Relaxed structures from a DFT study of the fcc Rh(111) / about 15 Å of melt-quenched TiN / fcc Rh(111) junction

They can include metastable forms and reference structures, such as a clean host or a free molecule. Learned potentials proposed many of the starting structures, and made any amorphous part.

The stack (N51Rh120Ti51), relaxed in r2SCAN under constraints:
222
Lattice="9.31 0 0 -4.655 8.0626 0 0 0 49" pbc="T T F"
Rh 3.103 0 6.5
Rh 7.758 0 6.5
Rh 0.776 1.344 6.5
Rh 5.431 1.344 6.5
Rh -1.552 2.688 6.5
Rh 3.103 2.688 6.5
Rh 0.776 4.031 6.5
Rh 5.431 4.031 6.5
Rh -1.552 5.375 6.5
Rh 3.103 5.375 6.5
Rh -3.879 6.719 6.5
Rh 0.776 6.719 6.5
Rh 1.552 0 8.694
Rh 6.207 0 8.694
Rh -0.776 1.344 8.694
Rh 3.879 1.344 8.694
Rh 1.552 2.688 8.694
Rh 6.207 2.688 8.694
Rh -0.776 4.031 8.694
Rh 3.879 4.031 8.694
Rh -3.103 5.375 8.694
Rh 1.552 5.375 8.694
Rh -0.776 6.719 8.694
Rh 3.879 6.719 8.694
Rh 6.989 1.339 10.846
Rh 0.01 0 10.873
Rh 2.322 1.338 10.855
Rh 0.006 2.686 10.859
Rh 4.654 2.694 10.853
Rh -2.324 4.032 10.853
Rh 2.326 4.033 10.856
Rh 0.005 5.377 10.869
Rh 4.653 5.389 10.859
Rh -2.323 6.719 10.871
Rh 2.326 6.718 10.859
Rh -0.003 8.06 10.855
Rh 5.44 1.337 13.009
Rh -1.541 2.676 13.033
Rh 3.091 2.663 13.013
Rh 5.406 4.072 13.032
Rh 3.122 8.051 13.031
Rh 0.769 1.339 13.103
Rh 0.796 4.054 13.069
Rh -1.554 5.354 13.052
Rh 3.077 5.382 13.07
Rh -3.857 6.739 13.113
Rh 0.78 6.703 13.074
Rh -1.574 8.054 13.079
Rh 6.189 2.72 15.135
Rh 3.919 1.3 15.25
Rh 3.817 4.006 15.214
Rh 1.566 8.061 15.228
Rh 1.542 2.685 15.27
Rh -0.718 3.978 15.254
Rh -3.099 5.407 15.342
Rh -0.76 6.724 15.282
Rh 3.883 6.71 15.287
Rh 8.516 1.341 15.427
Rh 1.571 0.073 15.642
Rh 1.555 5.398 15.849
Ti 6.513 2.305 17.341
Ti 4.437 4.913 17.326
Ti 3.246 2.187 17.377
Ti -1.192 4.985 17.355
Ti 0.182 7.622 17.374
N -3.049 5.547 17.516
Ti 3.154 7.672 17.485
Ti 0.097 2.127 17.662
Ti -2.933 7.544 17.953
Ti 1.649 4.922 18.138
N 6.268 0.605 18.216
N 4.856 3.148 18.263
N 1.731 2.928 18.358
N -1.374 3.355 18.485
N 0.037 0.341 18.599
N 3.398 0.511 18.623
N 3.236 5.98 18.636
N 0.091 5.99 18.658
Ti 6.137 4.349 19.368
Ti 4.957 1.495 19.605
N -2.861 6.58 19.93
Ti 4.427 6.802 19.994
Ti -0.911 6.987 19.961
Ti 2.041 2.258 20.318
N 6.478 2.517 20.524
Ti -0.979 3.567 20.625
N 1.119 3.897 20.778
N 0.6 7.936 20.882
N 3.759 2.384 21.015
N 4.679 5.064 21.011
Ti 1.238 5.873 21.233
N 3.34 7.495 21.6
Ti 6.677 0.909 21.685
N -0.708 5.713 21.707
Ti 5.263 3.379 21.804
Ti -2.663 5.764 21.781
N 1.625 1.45 22.067
N -0.803 2.389 22.176
Ti 3.87 5.91 22.64
Ti 1.127 3.348 22.817
N -3.656 6.997 22.774
Ti 3.46 1.504 22.881
N 1.855 5.326 22.926
Ti 0.118 0.642 23.028
N 5.575 1.879 23.253
N 6.088 4.45 23.358
Ti 7.501 2.926 23.663
Ti -0.058 6.187 23.77
N 2.9 2.998 23.969
N -0.857 8.01 24.188
N 0.01 3.94 24.463
N 7.799 1.215 24.559
Ti -3.328 6.355 24.557
Ti 4.787 3.519 24.655
N 4.068 5.717 24.74
Ti 2.291 4.808 24.842
N 0.857 0.221 25.041
Ti 5.614 0.707 24.961
N 1.426 6.744 25.068
Ti 0.133 2.081 25.593
Ti 3.49 7.671 25.572
Ti 2.777 0.82 25.802
Ti -1.123 4.655 25.955
N 4.508 2.008 26.192
N 6.296 4.869 26.159
Ti 4.474 5.414 26.773
N 6.525 0.311 26.941
N 1.654 2.167 26.877
N -1.047 2.905 27.031
N 2.379 4.761 26.989
Ti 1.416 6.407 26.999
N -0.198 5.48 27.386
N -1.541 7.89 27.372
Ti 3.389 3.108 27.457
N 4.198 7.225 27.46
Ti 4.95 0.909 27.985
Ti 0.666 3.672 27.979
Ti 6.65 3.815 28.002
Ti 7.906 1.073 28.154
N 4.76 4.385 28.365
Ti 1.876 1.011 28.547
Ti -1.146 6.573 28.732
N 6.284 2.09 28.977
N 3.399 2.027 29.333
Ti 4.356 6.529 29.271
N 0.307 2.128 29.424
N -1.963 4.788 29.513
N 0.322 7.565 29.628
N 0.879 4.542 29.819
N -3.038 7.49 29.835
Ti 4.876 3.292 30.035
N 3.195 7.882 29.98
N 3.357 4.99 30.422
Ti 6.329 0.892 30.61
Ti 2.103 3.193 30.621
Ti -0.683 3.662 30.631
Ti 1.557 6.114 30.728
Ti 3.385 0.424 30.834
Ti 0.201 0.743 30.885
N 4.589 5.199 30.949
Ti -2.86 5.851 30.969
N 6.363 2.728 31.605
Rh 2.445 1.392 32.844
Rh 0.214 2.728 32.777
Rh 4.742 2.677 32.756
Rh 0.165 5.387 32.786
Rh 7.211 1.37 32.923
Rh -2.126 4.083 32.886
Rh 0.205 8.057 32.878
Rh 2.487 4.07 32.988
Rh 4.785 5.398 32.999
Rh -2.11 6.768 33.015
Rh 2.488 6.758 32.994
Rh -4.488 8.043 33.079
Rh 5.607 1.379 35.147
Rh 3.296 2.719 35.112
Rh 0.952 4.068 35.135
Rh -1.367 5.39 35.141
Rh 3.296 0.066 35.188
Rh 7.923 0.07 35.195
Rh 0.958 1.374 35.195
Rh -1.352 2.731 35.187
Rh 5.598 4.052 35.165
Rh 3.276 5.424 35.207
Rh -3.669 6.734 35.214
Rh 0.946 6.74 35.155
Rh 1.742 0.04 37.376
Rh 6.384 0.038 37.365
Rh -0.597 1.384 37.374
Rh 4.063 1.394 37.355
Rh 1.726 2.728 37.362
Rh 6.389 2.724 37.362
Rh -0.586 4.076 37.354
Rh 4.056 4.067 37.36
Rh -2.916 5.402 37.369
Rh 1.73 5.412 37.375
Rh -0.583 6.762 37.361
Rh 4.065 6.751 37.384
Rh 0.182 0.036 39.532
Rh 4.837 0.036 39.532
Rh 2.51 1.38 39.532
Rh 7.165 1.38 39.532
Rh 0.182 2.723 39.532
Rh 4.837 2.723 39.532
Rh -2.145 4.067 39.532
Rh 2.51 4.067 39.532
Rh 0.182 5.411 39.532
Rh 4.837 5.411 39.532
Rh -2.145 6.755 39.532
Rh 2.51 6.755 39.532
Rh 3.285 0.036 41.726
Rh 7.94 0.036 41.726
Rh 0.958 1.38 41.726
Rh 5.613 1.38 41.726
Rh -1.37 2.723 41.726
Rh 3.285 2.723 41.726
Rh 0.958 4.067 41.726
Rh 5.613 4.067 41.726
Rh -1.37 5.411 41.726
Rh 3.285 5.411 41.726
Rh -3.697 6.755 41.726
Rh 0.958 6.755 41.726

The stack (N51Rh120Ti51), relaxed in r2SCAN under constraints:
222
Lattice="9.31 0 0 -4.655 8.0626 0 0 0 49" pbc="T T F"
Rh 3.103 0 6.5
Rh 7.758 0 6.5
Rh 0.776 1.344 6.5
Rh 5.431 1.344 6.5
Rh -1.552 2.688 6.5
Rh 3.103 2.688 6.5
Rh 0.776 4.031 6.5
Rh 5.431 4.031 6.5
Rh -1.552 5.375 6.5
Rh 3.103 5.375 6.5
Rh -3.879 6.719 6.5
Rh 0.776 6.719 6.5
Rh 1.552 0 8.694
Rh 6.207 0 8.694
Rh -0.776 1.344 8.694
Rh 3.879 1.344 8.694
Rh 1.552 2.688 8.694
Rh 6.207 2.688 8.694
Rh -0.776 4.031 8.694
Rh 3.879 4.031 8.694
Rh -3.103 5.375 8.694
Rh 1.552 5.375 8.694
Rh -0.776 6.719 8.694
Rh 3.879 6.719 8.694
Rh 4.658 0.011 10.844
Rh 0.005 5.373 10.835
Rh 0.001 0.004 10.901
Rh 2.321 1.347 10.879
Rh 6.992 1.344 10.864
Rh -0.004 2.673 10.873
Rh 4.659 2.683 10.87
Rh 2.331 4.021 10.852
Rh 6.983 4.029 10.856
Rh 4.664 5.377 10.864
Rh -2.332 6.734 10.852
Rh 2.348 6.722 10.851
Rh 3.103 0.012 13.044
Rh 0.764 4.011 13.017
Rh 5.434 4.03 13.044
Rh -1.547 5.396 12.987
Rh 3.12 5.371 13.022
Rh 0.792 6.736 12.97
Rh 5.452 1.345 13.06
Rh 3.104 2.669 13.071
Rh 7.754 2.681 13.075
Rh -3.873 6.731 13.118
Rh 3.117 8.057 13.14
Rh 0.777 1.35 13.179
Rh 1.525 5.39 15.115
Rh 3.861 4.002 15.238
Rh -0.814 4.084 15.217
Rh -0.739 6.723 15.178
Rh 3.933 1.328 15.324
Rh 6.194 2.695 15.301
Rh -3.073 5.362 15.264
Rh 1.516 8.053 15.294
Rh 1.608 0.003 15.401
Rh 1.548 2.724 15.369
Rh 3.873 6.678 15.359
Rh 8.493 1.346 15.45
N 1.516 3.162 17.448
Ti -0.419 3.386 17.414
Ti 5.211 4.499 17.39
Ti 1.898 5.339 17.385
N 3.956 6.097 17.365
Ti -1.441 6.428 17.422
Ti -4.566 7.924 17.435
N 2.048 0.104 17.481
Ti 3.038 1.955 17.507
N 8.22 1.467 17.611
Ti 6.247 1.097 17.675
N 0.096 5.194 18.21
N 4.879 2.639 18.311
N 1.819 7.333 18.486
N -2.674 5.155 18.598
N -0.827 7.383 19.246
N 2.857 4.673 19.347
Ti 3.302 6.501 19.293
N 4.775 7.752 19.51
Ti 1.389 3.531 19.567
Ti -2.56 8.011 19.573
Ti 8.321 1.413 19.712
N -0.742 3.331 19.737
N 2.419 1.823 19.829
N 6.472 1.509 19.873
Ti 6.426 3.604 19.883
Ti -0.988 5.449 19.879
Ti 4.438 1.921 20.236
Ti 0.951 7.559 20.357
N 4.875 3.494 21.221
Ti 3.34 4.635 21.292
N 2.557 6.851 21.294
N -2.136 4.743 21.442
N -0.087 6.26 21.469
N 1.417 3.832 21.58
N -2.737 7.695 21.636
N -0.323 1.278 21.737
Ti 4.63 7.254 21.663
N 5.113 0.836 21.835
Ti 1.619 1.656 21.757
Ti -0.621 3.394 21.869
Ti 7.118 0.779 22.444
Ti 1.277 5.547 22.578
Ti -1.655 6.397 22.645
Ti 5.952 4.065 22.877
N 4.047 5.518 23.041
N 7.466 2.784 23.332
Ti 4.201 1.296 23.42
N 2.483 2.189 23.391
N 6.992 0.02 24.326
Ti 3.263 4.083 24.29
N -2.577 5.385 24.261
N -0.887 7.656 24.294
N 4.955 2.856 24.508
N 1.304 4.913 24.469
Ti -0.714 4.3 24.616
Ti 3.991 6.959 24.584
Ti 1.249 1.806 24.857
Ti 6.966 1.972 25.059
Ti 0.727 7.028 25.21
N -3.835 8.038 25.481
Ti -2.193 6.739 25.61
N -0.491 2.54 25.657
Ti 5.597 4.477 25.703
N 3.645 5.424 25.791
N 2.437 2.553 26.148
N -0.341 5.494 26.324
Ti 4.365 1.934 26.355
Ti 1.573 4.504 26.457
N 5.119 0.126 26.827
N 6.222 2.861 26.904
Ti 0.094 1.238 27.234
N -3.024 5.548 27.197
Ti -1.296 3.928 27.407
Ti 3.273 6.346 27.679
N 7.914 0.367 27.885
Ti 0.247 6.598 27.924
N 0.445 3.241 28.021
Ti 6.149 1.24 28.118
Ti 2.389 2.574 28.25
N 3.008 4.472 28.171
N 4.287 2.131 28.391
Ti 5.1 4.12 28.442
N 1.543 0.704 28.471
Ti -2.815 6.87 28.564
N 4.58 6.449 29.238
N 1.798 6.542 29.232
N -1.746 4.036 29.41
N -0.967 6.952 29.425
Ti 0.247 3.404 30.047
N 6.103 1.059 30.09
Ti 3.217 7.953 30.073
Ti 2.732 4.819 30.168
N 2.197 2.753 30.345
Ti 4.24 2.119 30.403
N 4.719 3.968 30.45
Ti 1.366 0.922 30.542
N -0.488 1.599 30.486
Ti 0.616 7.341 30.626
Ti 7.067 2.638 30.745
Ti -1.507 5.548 30.693
Ti 5.194 5.823 30.946
Rh 1.598 5.191 32.378
Rh 1.779 2.564 32.529
Rh 4.03 1.061 32.646
Rh -0.615 1.164 32.562
Rh 4.101 3.874 32.631
Rh -2.924 7.779 32.638
Rh -0.613 3.84 32.667
Rh 3.885 6.556 32.718
Rh -0.605 6.543 32.805
Rh 1.715 7.874 32.779
Rh 6.269 2.478 32.915
Rh -2.866 5.097 32.874
Rh 0.953 1.142 34.831
Rh -1.367 2.477 34.929
Rh 3.265 2.484 34.877
Rh 0.959 3.818 34.875
Rh 3.251 5.153 34.878
Rh -3.734 6.514 34.943
Rh 3.301 7.883 34.95
Rh 5.566 1.091 34.99
Rh 5.587 3.833 35.023
Rh -1.347 5.155 35.015
Rh 0.967 6.491 34.963
Rh -1.415 7.846 34.953
Rh 2.493 1.144 37.118
Rh 7.15 1.133 37.145
Rh 0.177 2.471 37.111
Rh 4.809 2.468 37.149
Rh 2.496 3.813 37.116
Rh 0.186 5.16 37.137
Rh 4.81 5.166 37.139
Rh -2.163 6.507 37.149
Rh 2.504 6.505 37.131
Rh -4.479 7.859 37.123
Rh -2.154 3.81 37.154
Rh 0.166 7.844 37.151
Rh -0.607 1.134 39.301
Rh 4.048 1.134 39.301
Rh 1.721 2.478 39.301
Rh 6.376 2.478 39.301
Rh -0.607 3.822 39.301
Rh 4.048 3.822 39.301
Rh -2.934 5.165 39.301
Rh 1.721 5.165 39.301
Rh -0.607 6.509 39.301
Rh 4.048 6.509 39.301
Rh -2.934 7.853 39.301
Rh 1.721 7.853 39.301
Rh 0.945 1.134 41.496
Rh 5.6 1.134 41.496
Rh -1.383 2.478 41.496
Rh 3.272 2.478 41.496
Rh 0.945 3.822 41.496
Rh 5.6 3.822 41.496
Rh -1.383 5.165 41.496
Rh 3.272 5.165 41.496
Rh -3.71 6.509 41.496
Rh 0.945 6.509 41.496
Rh -1.383 7.853 41.496
Rh 3.272 7.853 41.496

The stack (N51Rh120Ti51), relaxed in r2SCAN under constraints:
222
Lattice="9.31 0 0 -4.655 8.0626 0 0 0 49" pbc="T T F"
Rh 3.103 0 6.5
Rh 7.758 0 6.5
Rh 0.776 1.344 6.5
Rh 5.431 1.344 6.5
Rh -1.552 2.688 6.5
Rh 3.103 2.688 6.5
Rh 0.776 4.031 6.5
Rh 5.431 4.031 6.5
Rh -1.552 5.375 6.5
Rh 3.103 5.375 6.5
Rh -3.879 6.719 6.5
Rh 0.776 6.719 6.5
Rh 1.552 0 8.694
Rh 6.207 0 8.694
Rh -0.776 1.344 8.694
Rh 3.879 1.344 8.694
Rh 1.552 2.688 8.694
Rh 6.207 2.688 8.694
Rh -0.776 4.031 8.694
Rh 3.879 4.031 8.694
Rh -3.103 5.375 8.694
Rh 1.552 5.375 8.694
Rh -0.776 6.719 8.694
Rh 3.879 6.719 8.694
Rh -2.317 4.024 10.845
Rh 2.339 4.033 10.834
Rh 0.01 5.386 10.842
Rh 4.654 0.005 10.887
Rh 2.329 1.331 10.854
Rh 6.976 1.332 10.907
Rh -0.005 2.668 10.852
Rh 4.674 2.681 10.865
Rh 4.656 5.381 10.865
Rh -2.331 6.723 10.871
Rh 2.328 6.729 10.869
Rh 4.637 8.057 10.881
Rh 0.764 1.319 13.043
Rh 3.135 2.675 12.982
Rh 0.773 4.037 12.956
Rh 5.471 4.027 13.021
Rh -1.525 5.375 12.998
Rh 3.107 5.392 13.036
Rh 7.743 2.643 13.086
Rh 0.777 6.75 13.06
Rh 5.404 6.738 13.083
Rh -1.558 8.058 13.111
Rh 5.419 1.352 13.203
Rh 3.082 8.043 13.213
Rh 1.568 2.753 15.06
Rh -3.071 5.41 15.143
Rh -0.742 4.02 15.152
Rh 3.901 4.054 15.156
Rh 1.545 5.36 15.161
Rh 1.51 0.009 15.344
Rh -0.767 6.686 15.343
Rh 8.483 1.317 15.41
Rh 3.782 1.389 15.411
Rh 6.23 2.758 15.476
Rh 6.118 0.035 15.575
Rh 3.844 6.693 15.608
Ti 0.852 2.178 17.306
Ti 2.802 3.964 17.29
N 6.662 3.345 17.449
Ti -1.281 4.801 17.386
Ti 5.284 4.965 17.356
N 8.516 1.144 17.454
N 3.008 1.864 17.48
N 0.793 4.249 17.647
N 3.44 6.03 17.634
Ti 1.292 6.252 17.562
Ti -1.414 7.892 17.556
N 5.397 0.052 17.717
Ti 5.158 2.043 17.744
N -2.712 6.396 17.849
Ti 4.627 7.537 18.18
N 4.172 3.756 18.756
Ti 7.897 2.221 18.992
N 0.768 2.1 19.399
Ti 2.818 2.111 19.538
N 6.106 1.882 19.628
N -1.449 4.227 19.641
N 3.211 0.11 19.678
Ti 0.573 4.183 19.698
N 1.224 6.032 19.722
Ti 1.484 7.989 19.74
Ti -2.007 6.222 19.842
Ti 3.397 5.64 19.852
Ti 5.697 3.805 20.047
N 3.463 7.85 19.955
N 5.404 5.927 20.059
Ti 0.287 1.003 21.042
N 4.152 2.389 21.115
Ti 3.487 0.449 21.561
N 7.985 1.793 21.708
Ti 5.968 1.929 21.845
N 0.796 4.159 21.805
Ti 0.385 6.093 21.818
N 0.958 7.987 21.757
N 1.943 1.689 21.869
N 3.275 5.628 21.878
N -1.637 6.343 21.893
Ti 2.906 3.573 21.984
N 6.118 3.958 22.05
Ti 5.487 5.909 22.074
Ti 3.056 7.542 22.165
Ti -1.1 3.628 22.307
N -4.318 7.852 22.732
Ti 1.36 1.262 23.679
Ti 0.716 8.048 23.816
N 5.834 1.929 23.896
Ti 5.246 3.812 23.922
Ti 1.289 4.213 23.854
N -0.123 2.875 23.962
N 3.218 3.487 24.027
N 0.31 5.98 23.955
Ti -1.828 6.477 24.002
N 5.597 5.711 24.195
N 2.663 7.7 24.161
N 3.14 0.387 24.259
Ti 7.803 1.697 24.75
Ti 4.435 7.242 24.756
Ti 4.287 1.715 25.31
Ti -0.697 4.508 25.41
Ti 1.712 6.505 25.572
N 5.383 0.12 25.92
N 0.285 0.734 25.97
N 5.122 3.482 26.039
N 1.177 4.475 25.976
Ti 3.098 3.974 26.108
N -1.76 6.06 26.064
N -1.446 2.891 26.286
Ti 5.626 5.355 26.339
Ti -2.379 8.049 26.285
N 3.596 6.022 26.441
Ti 0.256 2.334 27.204
Ti 6.336 2.927 27.512
Ti 3.919 7.724 27.814
Ti 0.539 7.957 27.769
Ti 1.76 5.411 27.926
N 2.614 3.567 28.007
N 6.37 4.702 28.114
Ti -1.306 5.838 28.106
N -1.514 7.842 28.078
Ti 3.292 1.805 28.249
N -0.905 1.65 28.652
N 5.261 1.657 28.711
N 0.257 4.506 28.964
N 2.09 7.156 29.024
N 5.038 6.999 29.206
Ti 6.881 1.018 29.827
Ti 2.087 3.675 29.942
Ti -2.629 7.853 29.863
N 2.702 1.743 30.121
Ti -0.759 3.2 30.08
Ti 6.034 5.024 30.072
N -1.602 6.216 30.154
N 4.089 4.466 30.297
Ti 0.475 6.302 30.318
Ti 3.525 6.354 30.31
N 6.631 3.126 30.395
Ti 4.643 2.595 30.516
N 1.671 5.07 31.323
Rh 2.444 0.999 32.131
Rh 0.137 2.266 32.109
Rh 7.117 0.897 32.217
Rh -2.189 6.334 32.168
Rh 7.073 3.57 32.373
Rh 4.715 4.926 32.368
Rh 0.121 7.689 32.415
Rh 4.771 7.674 32.383
Rh 0.07 4.896 32.514
Rh 2.428 3.596 32.608
Rh 2.424 6.378 32.573
Rh 4.786 2.196 32.73
Rh -2.975 7.659 34.522
Rh 8.657 0.93 34.61
Rh 6.309 4.976 34.567
Rh -0.678 6.306 34.627
Rh 3.948 0.899 34.741
Rh 1.653 2.265 34.668
Rh 6.372 2.28 34.726
Rh -0.68 3.599 34.652
Rh 3.988 3.619 34.739
Rh 4.017 6.319 34.653
Rh 1.639 7.686 34.677
Rh 1.647 4.959 34.764
Rh 0.889 0.922 36.845
Rh -1.445 4.962 36.84
Rh 5.549 6.315 36.843
Rh 5.542 0.938 36.889
Rh 3.208 2.275 36.89
Rh 7.88 2.268 36.872
Rh 0.878 3.607 36.884
Rh 5.555 3.631 36.874
Rh 3.22 4.981 36.879
Rh 0.878 6.316 36.875
Rh -1.455 7.635 36.856
Rh 3.218 7.655 36.851
Rh 2.437 0.931 39.034
Rh 7.092 0.931 39.034
Rh 0.11 2.275 39.034
Rh 4.764 2.275 39.034
Rh 2.437 3.619 39.034
Rh 7.092 3.619 39.034
Rh 0.11 4.963 39.034
Rh 4.764 4.963 39.034
Rh -2.218 6.306 39.034
Rh 2.437 6.306 39.034
Rh 0.11 7.65 39.034
Rh 4.764 7.65 39.034
Rh 3.989 0.931 41.228
Rh 8.644 0.931 41.228
Rh 1.661 2.275 41.228
Rh 6.316 2.275 41.228
Rh -0.666 3.619 41.228
Rh 3.989 3.619 41.228
Rh 1.661 4.963 41.228
Rh 6.316 4.963 41.228
Rh -0.666 6.306 41.228
Rh 3.989 6.306 41.228
Rh -2.994 7.65 41.228
Rh 1.661 7.65 41.228

One of the parted halves (Rh48), relaxed in r2SCAN with the first 24 atoms held:
48
Lattice="9.31 0 0 -4.655 8.0626 0 0 0 49" pbc="T T F"
Rh 3.103 0 6.5
Rh 7.758 0 6.5
Rh 0.776 1.344 6.5
Rh 5.431 1.344 6.5
Rh -1.552 2.688 6.5
Rh 3.103 2.688 6.5
Rh 0.776 4.031 6.5
Rh 5.431 4.031 6.5
Rh -1.552 5.375 6.5
Rh 3.103 5.375 6.5
Rh -3.879 6.719 6.5
Rh 0.776 6.719 6.5
Rh 1.552 0 8.694
Rh 6.207 0 8.694
Rh -0.776 1.344 8.694
Rh 3.879 1.344 8.694
Rh 1.552 2.688 8.694
Rh 6.207 2.688 8.694
Rh -0.776 4.031 8.694
Rh 3.879 4.031 8.694
Rh -3.103 5.375 8.694
Rh 1.552 5.375 8.694
Rh -0.776 6.719 8.694
Rh 3.879 6.719 8.694
Rh 0 0 10.844
Rh 4.655 0 10.844
Rh 2.328 1.344 10.844
Rh 6.982 1.344 10.844
Rh 0 2.688 10.844
Rh 4.655 2.688 10.843
Rh -2.327 4.031 10.844
Rh 2.328 4.031 10.844
Rh 0 5.375 10.844
Rh 4.655 5.375 10.844
Rh -2.327 6.719 10.844
Rh 2.328 6.719 10.844
Rh 3.102 0 13.006
Rh 7.757 0 13.006
Rh 0.774 1.344 13.006
Rh 5.429 1.343 13.006
Rh 3.102 2.688 13.006
Rh 7.757 2.688 13.006
Rh 0.775 4.031 13.006
Rh 5.429 4.031 13.006
Rh -1.553 5.375 13.006
Rh 3.101 5.375 13.006
Rh 0.775 6.719 13.006
Rh 5.43 6.719 13.006

One of the parted halves (Rh48, net moment 0.6 μB), relaxed in r2SCAN with the first 24 atoms held:
48
Lattice="9.31 0 0 -4.655 8.0626 0 0 0 49" pbc="T T F"
Rh 3.103 0 6.5
Rh 7.758 0 6.5
Rh 0.776 1.344 6.5
Rh 5.431 1.344 6.5
Rh -1.552 2.688 6.5
Rh 3.103 2.688 6.5
Rh 0.776 4.031 6.5
Rh 5.431 4.031 6.5
Rh -1.552 5.375 6.5
Rh 3.103 5.375 6.5
Rh -3.879 6.719 6.5
Rh 0.776 6.719 6.5
Rh 1.552 0 8.694
Rh 6.207 0 8.694
Rh -0.776 1.344 8.694
Rh 3.879 1.344 8.694
Rh 1.552 2.688 8.694
Rh 6.207 2.688 8.694
Rh -0.776 4.031 8.694
Rh 3.879 4.031 8.694
Rh -3.103 5.375 8.694
Rh 1.552 5.375 8.694
Rh -0.776 6.719 8.694
Rh 3.879 6.719 8.694
Rh 0 0 10.856
Rh 4.655 0 10.856
Rh 2.327 1.344 10.856
Rh 6.982 1.344 10.856
Rh 0 2.687 10.856
Rh 4.654 2.688 10.856
Rh -2.328 4.031 10.856
Rh 2.327 4.031 10.856
Rh 0 5.375 10.856
Rh 4.655 5.375 10.856
Rh -2.328 6.719 10.856
Rh 2.327 6.719 10.856
Rh 3.104 0 13.021
Rh 7.759 0 13.021
Rh 0.776 1.344 13.021
Rh 5.431 1.344 13.021
Rh -1.551 2.688 13.021
Rh 3.104 2.688 13.021
Rh 0.777 4.031 13.021
Rh 5.432 4.032 13.021
Rh -1.552 5.375 13.021
Rh 3.104 5.375 13.02
Rh -3.878 6.719 13.021
Rh 0.777 6.719 13.021
